Relaxed structures from a DFT study of CH2CHCH adsorbed on Si-terminated TaSi2(10-12)

They can include metastable forms and reference structures, such as a clean host or a free molecule. Learned potentials proposed many of the starting structures, and made any amorphous part.

A slab (C3H4Si60Ta27), relaxed in rev-vdW-DF2 with the first 45 atoms held:
94
Lattice="14.3049 0 0 -4.6427 10.6756 0 0 0 22.5" pbc="T T F"
Si 10.787 1.638 6
Si 6.519 2.264 6.038
Si -0.298 5.197 6
Si 9.74 5.822 6.038
Si 2.923 8.755 6
Si -1.344 9.381 6.038
Si 13.721 0.529 6.488
Si 2.636 4.087 6.488
Si 5.857 7.646 6.488
Ta 8.317 0.564 6.88
Si 4.068 1.101 6.86
Ta 11.538 4.123 6.88
Si 7.289 4.66 6.86
Ta 0.454 7.681 6.88
Si 10.509 8.218 6.86
Ta 0.257 3.004 7.31
Ta 3.478 6.563 7.31
Ta 6.698 10.121 7.31
Ta 1.67 0.107 7.74
Ta 4.891 3.665 7.74
Ta 8.112 7.224 7.74
Si 9.069 3.049 7.759
Si -2.015 6.607 7.759
Si 1.205 10.166 7.759
Si 12.182 1.921 8.132
Si 1.098 5.48 8.132
Si 4.319 9.038 8.132
Si 6.761 2.045 8.581
Si 2.493 2.671 8.62
Si 9.981 5.604 8.581
Si 5.714 6.229 8.62
Si -1.103 9.162 8.581
Si 8.935 9.788 8.62
Si 9.695 0.936 9.069
Si -1.389 4.494 9.069
Si 1.831 8.053 9.069
Si 0.042 1.508 9.442
Si 3.263 5.067 9.442
Si 6.483 8.625 9.442
Ta 4.291 0.971 9.461
Ta 7.512 4.53 9.461
Ta 10.733 8.088 9.461
Ta 10.536 3.411 9.891
Ta -0.548 6.97 9.891
Ta 2.672 10.528 9.891
Ta 11.947 0.509 10.302
Si 5.042 3.445 10.314
Ta 0.865 4.074 10.295
Si 8.267 6.996 10.319
Ta 4.079 7.628 10.306
Si -2.82 10.543 10.31
Si 8.176 2.326 10.697
Si 11.399 5.875 10.701
Si 0.31 9.471 10.672
Si 2.71 2.45 11.234
Si 12.783 3.083 11.185
Si 1.705 6.683 11.18
Si 9.14 9.562 11.245
Si 4.91 10.191 11.17
Si 5.912 6.015 11.266
Si 5.656 1.367 11.703
Si 8.87 4.915 11.715
Si -2.225 8.468 11.743
Ta 0.281 1.389 12.012
Ta 3.493 4.961 12.029
Ta 6.723 8.518 12.027
Si 10.399 1.907 12.204
Si -0.688 5.486 12.212
Si 2.521 9.032 12.225
Ta 3.321 0.24 12.37
Ta 6.537 3.79 12.385
Ta 9.757 7.349 12.409
Ta 7.912 0.906 12.837
Ta 11.132 4.436 12.825
Ta 0.056 8.061 12.807
Si 12.216 0.227 12.947
Si 1.165 3.704 12.903
Si 4.318 7.375 12.955
Si 4.148 2.655 13.234
Si 7.377 6.224 13.236
Si -3.753 9.797 13.238
Si 12.701 2.562 13.58
Si 8.857 3.302 13.61
Si 1.523 5.972 13.595
Si 4.892 9.753 13.57
Si 1.004 10.455 13.601
Si -2.286 6.741 13.695
C -1.16 7.675 14.84
H -1.6 8.644 15.116
C 0.175 7.513 15.259
C 0.962 6.22 15.398
H 0.338 5.375 15.731
H 0.592 8.355 15.823
H 1.804 6.343 16.095

A slab (C3H4Si60Ta27), relaxed in rev-vdW-DF2 with the first 45 atoms held:
94
Lattice="14.3049 0 0 -4.6427 10.6756 0 0 0 22.5" pbc="T T F"
Si 10.787 1.638 6
Si 6.519 2.264 6.038
Si -0.298 5.197 6
Si 9.74 5.822 6.038
Si 2.923 8.755 6
Si -1.344 9.381 6.038
Si 13.721 0.529 6.488
Si 2.636 4.087 6.488
Si 5.857 7.646 6.488
Ta 8.317 0.564 6.88
Si 4.068 1.101 6.86
Ta 11.538 4.123 6.88
Si 7.289 4.66 6.86
Ta 0.454 7.681 6.88
Si 10.509 8.218 6.86
Ta 0.257 3.004 7.31
Ta 3.478 6.563 7.31
Ta 6.698 10.121 7.31
Ta 1.67 0.107 7.74
Ta 4.891 3.665 7.74
Ta 8.112 7.224 7.74
Si 9.069 3.049 7.759
Si -2.015 6.607 7.759
Si 1.205 10.166 7.759
Si 12.182 1.921 8.132
Si 1.098 5.48 8.132
Si 4.319 9.038 8.132
Si 6.761 2.045 8.581
Si 2.493 2.671 8.62
Si 9.981 5.604 8.581
Si 5.714 6.229 8.62
Si -1.103 9.162 8.581
Si 8.935 9.788 8.62
Si 9.695 0.936 9.069
Si -1.389 4.494 9.069
Si 1.831 8.053 9.069
Si 0.042 1.508 9.442
Si 3.263 5.067 9.442
Si 6.483 8.625 9.442
Ta 4.291 0.971 9.461
Ta 7.512 4.53 9.461
Ta 10.733 8.088 9.461
Ta 10.536 3.411 9.891
Ta -0.548 6.97 9.891
Ta 2.672 10.528 9.891
Ta 11.952 0.504 10.288
Si 5.046 3.445 10.318
Ta 0.865 4.072 10.297
Si 8.277 7.009 10.31
Ta 4.09 7.626 10.29
Si -2.815 10.559 10.305
Si 8.174 2.32 10.687
Si 11.402 5.893 10.688
Si 0.311 9.446 10.693
Si 2.699 2.456 11.24
Si 12.79 3.071 11.157
Si 1.689 6.643 11.167
Si 4.91 10.189 11.165
Si 5.912 6.01 11.288
Si 9.146 9.575 11.252
Si 5.633 1.368 11.719
Si -2.214 8.484 11.716
Si 8.843 4.924 11.805
Ta 0.292 1.4 12.025
Ta 3.487 4.969 12.014
Ta 6.718 8.546 12.008
Si 10.443 1.899 12.194
Si -0.678 5.478 12.189
Si 2.516 9.03 12.204
Ta 3.318 0.233 12.377
Ta 6.528 3.766 12.426
Ta 9.778 7.349 12.384
Ta 7.904 0.884 12.796
Ta 11.176 4.476 12.789
Ta 0.044 8.03 12.833
Si 12.214 0.255 12.938
Si 1.126 3.826 12.94
Si 4.305 7.395 12.921
Si 4.094 2.669 13.247
Si -3.724 9.78 13.245
Si 7.405 6.383 13.264
Si 12.784 2.638 13.56
Si 8.881 3.186 13.58
Si 1.654 6.189 13.57
Si -2.207 6.863 13.613
Si 4.89 9.75 13.576
Si 1.003 10.431 13.618
C 6.598 5.211 14.482
H 5.528 5.348 14.667
C 7.212 4.205 15.209
C 8.68 4.01 15.321
H 9.233 4.954 15.427
H 6.576 3.524 15.789
H 8.968 3.302 16.108

A slab (C3H4Si60Ta27), relaxed in rev-vdW-DF2 with the first 45 atoms held:
94
Lattice="14.3049 0 0 -4.6427 10.6756 0 0 0 22.5" pbc="T T F"
Si 10.787 1.638 6
Si 6.519 2.264 6.038
Si -0.298 5.197 6
Si 9.74 5.822 6.038
Si 2.923 8.755 6
Si -1.344 9.381 6.038
Si 13.721 0.529 6.488
Si 2.636 4.087 6.488
Si 5.857 7.646 6.488
Ta 8.317 0.564 6.88
Si 4.068 1.101 6.86
Ta 11.538 4.123 6.88
Si 7.289 4.66 6.86
Ta 0.454 7.681 6.88
Si 10.509 8.218 6.86
Ta 0.257 3.004 7.31
Ta 3.478 6.563 7.31
Ta 6.698 10.121 7.31
Ta 1.67 0.107 7.74
Ta 4.891 3.665 7.74
Ta 8.112 7.224 7.74
Si 9.069 3.049 7.759
Si -2.015 6.607 7.759
Si 1.205 10.166 7.759
Si 12.182 1.921 8.132
Si 1.098 5.48 8.132
Si 4.319 9.038 8.132
Si 6.761 2.045 8.581
Si 2.493 2.671 8.62
Si 9.981 5.604 8.581
Si 5.714 6.229 8.62
Si -1.103 9.162 8.581
Si 8.935 9.788 8.62
Si 9.695 0.936 9.069
Si -1.389 4.494 9.069
Si 1.831 8.053 9.069
Si 0.042 1.508 9.442
Si 3.263 5.067 9.442
Si 6.483 8.625 9.442
Ta 4.291 0.971 9.461
Ta 7.512 4.53 9.461
Ta 10.733 8.088 9.461
Ta 10.536 3.411 9.891
Ta -0.548 6.97 9.891
Ta 2.672 10.528 9.891
Ta 11.945 0.512 10.301
Si 5.045 3.452 10.307
Ta 0.867 4.085 10.335
Si 8.259 6.994 10.312
Ta 4.082 7.634 10.303
Si -2.829 10.57 10.303
Si 8.175 2.328 10.7
Si 11.396 5.879 10.689
Si 0.308 9.455 10.704
Si 2.73 2.449 11.2
Si 12.784 3.076 11.184
Si 5.929 6.017 11.249
Si 1.703 6.687 11.205
Si 9.15 9.577 11.236
Si 4.917 10.194 11.169
Si 5.66 1.377 11.675
Si 8.863 4.92 11.717
Si -2.215 8.512 11.704
Ta 0.282 1.389 12.028
Ta 3.501 4.967 12.026
Ta 6.736 8.523 12.02
Si 10.395 1.91 12.198
Si -0.657 5.443 12.192
Si 2.523 9.058 12.162
Ta 3.313 0.244 12.375
Ta 6.537 3.794 12.384
Ta 9.756 7.361 12.382
Ta 7.905 0.901 12.842
Ta 11.129 4.438 12.821
Si 4.404 7.35 12.932
Ta 0.064 8.063 12.919
Si 12.218 0.215 12.951
Si 1.238 3.642 12.976
Si 4.142 2.667 13.23
Si 7.359 6.224 13.247
Si -3.76 9.786 13.252
Si 1.516 5.904 13.533
Si -2.276 6.782 13.473
Si 12.67 2.551 13.576
Si 8.856 3.298 13.608
Si 4.89 9.735 13.567
Si 0.959 10.537 13.598
C 1.404 7.237 14.803
C -1.121 7.408 15.087
H 2.359 7.711 15.064
C 0.26 7.91 15.254
H -1.184 6.361 15.445
H -1.846 8.045 15.61
H 0.385 8.794 15.885

A slab (C3H4Si60Ta27), relaxed in rev-vdW-DF2 with the first 45 atoms held:
94
Lattice="14.3049 0 0 -4.6427 10.6756 0 0 0 22.5" pbc="T T F"
Si 10.787 1.638 6
Si 6.519 2.264 6.038
Si -0.298 5.197 6
Si 9.74 5.822 6.038
Si 2.923 8.755 6
Si -1.344 9.381 6.038
Si 13.721 0.529 6.488
Si 2.636 4.087 6.488
Si 5.857 7.646 6.488
Ta 8.317 0.564 6.88
Si 4.068 1.101 6.86
Ta 11.538 4.123 6.88
Si 7.289 4.66 6.86
Ta 0.454 7.681 6.88
Si 10.509 8.218 6.86
Ta 0.257 3.004 7.31
Ta 3.478 6.563 7.31
Ta 6.698 10.121 7.31
Ta 1.67 0.107 7.74
Ta 4.891 3.665 7.74
Ta 8.112 7.224 7.74
Si 9.069 3.049 7.759
Si -2.015 6.607 7.759
Si 1.205 10.166 7.759
Si 12.182 1.921 8.132
Si 1.098 5.48 8.132
Si 4.319 9.038 8.132
Si 6.761 2.045 8.581
Si 2.493 2.671 8.62
Si 9.981 5.604 8.581
Si 5.714 6.229 8.62
Si -1.103 9.162 8.581
Si 8.935 9.788 8.62
Si 9.695 0.936 9.069
Si -1.389 4.494 9.069
Si 1.831 8.053 9.069
Si 0.042 1.508 9.442
Si 3.263 5.067 9.442
Si 6.483 8.625 9.442
Ta 4.291 0.971 9.461
Ta 7.512 4.53 9.461
Ta 10.733 8.088 9.461
Ta 10.536 3.411 9.891
Ta -0.548 6.97 9.891
Ta 2.672 10.528 9.891
Ta 11.952 0.519 10.298
Si 5.042 3.439 10.309
Ta 0.869 4.067 10.298
Si 8.281 7.005 10.335
Ta 4.083 7.634 10.294
Si -2.811 10.564 10.315
Si 8.175 2.327 10.688
Si 11.405 5.874 10.702
Si 0.323 9.443 10.682
Si 12.777 3.082 11.171
Si 5.91 6.006 11.206
Si 1.703 6.643 11.163
Si 9.122 9.55 11.23
Si 4.914 10.203 11.167
Si 2.704 2.455 11.264
Si 5.648 1.37 11.714
Si 8.851 4.923 11.712
Si -2.202 8.449 11.722
Ta 0.268 1.41 12.024
Ta 3.508 4.962 12.021
Ta 6.708 8.525 12.023
Si 10.407 1.921 12.205
Si -0.664 5.46 12.166
Si 2.56 9.048 12.2
Ta 3.337 0.223 12.39
Ta 6.533 3.8 12.389
Ta 9.771 7.339 12.497
Ta 7.915 0.912 12.831
Ta 11.118 4.458 12.85
Ta 0.098 8.06 12.827
Si 12.176 0.253 12.938
Si 1.13 3.838 12.948
Si 4.339 7.377 12.932
Si -3.686 9.85 13.145
Si 7.252 6.266 13.231
Si 4.146 2.665 13.253
Si 12.723 2.598 13.576
Si 8.84 3.263 13.586
Si 1.724 6.226 13.57
Si 4.86 9.736 13.574
Si 1.018 10.438 13.607
Si -1.964 6.864 13.673
C 10.758 6.29 14.395
C 9.934 8.636 14.718
H 10.576 5.228 14.764
C 9.689 7.165 14.774
H 9.078 9.209 15.096
H -3.448 8.868 15.288
H 8.856 6.799 15.38
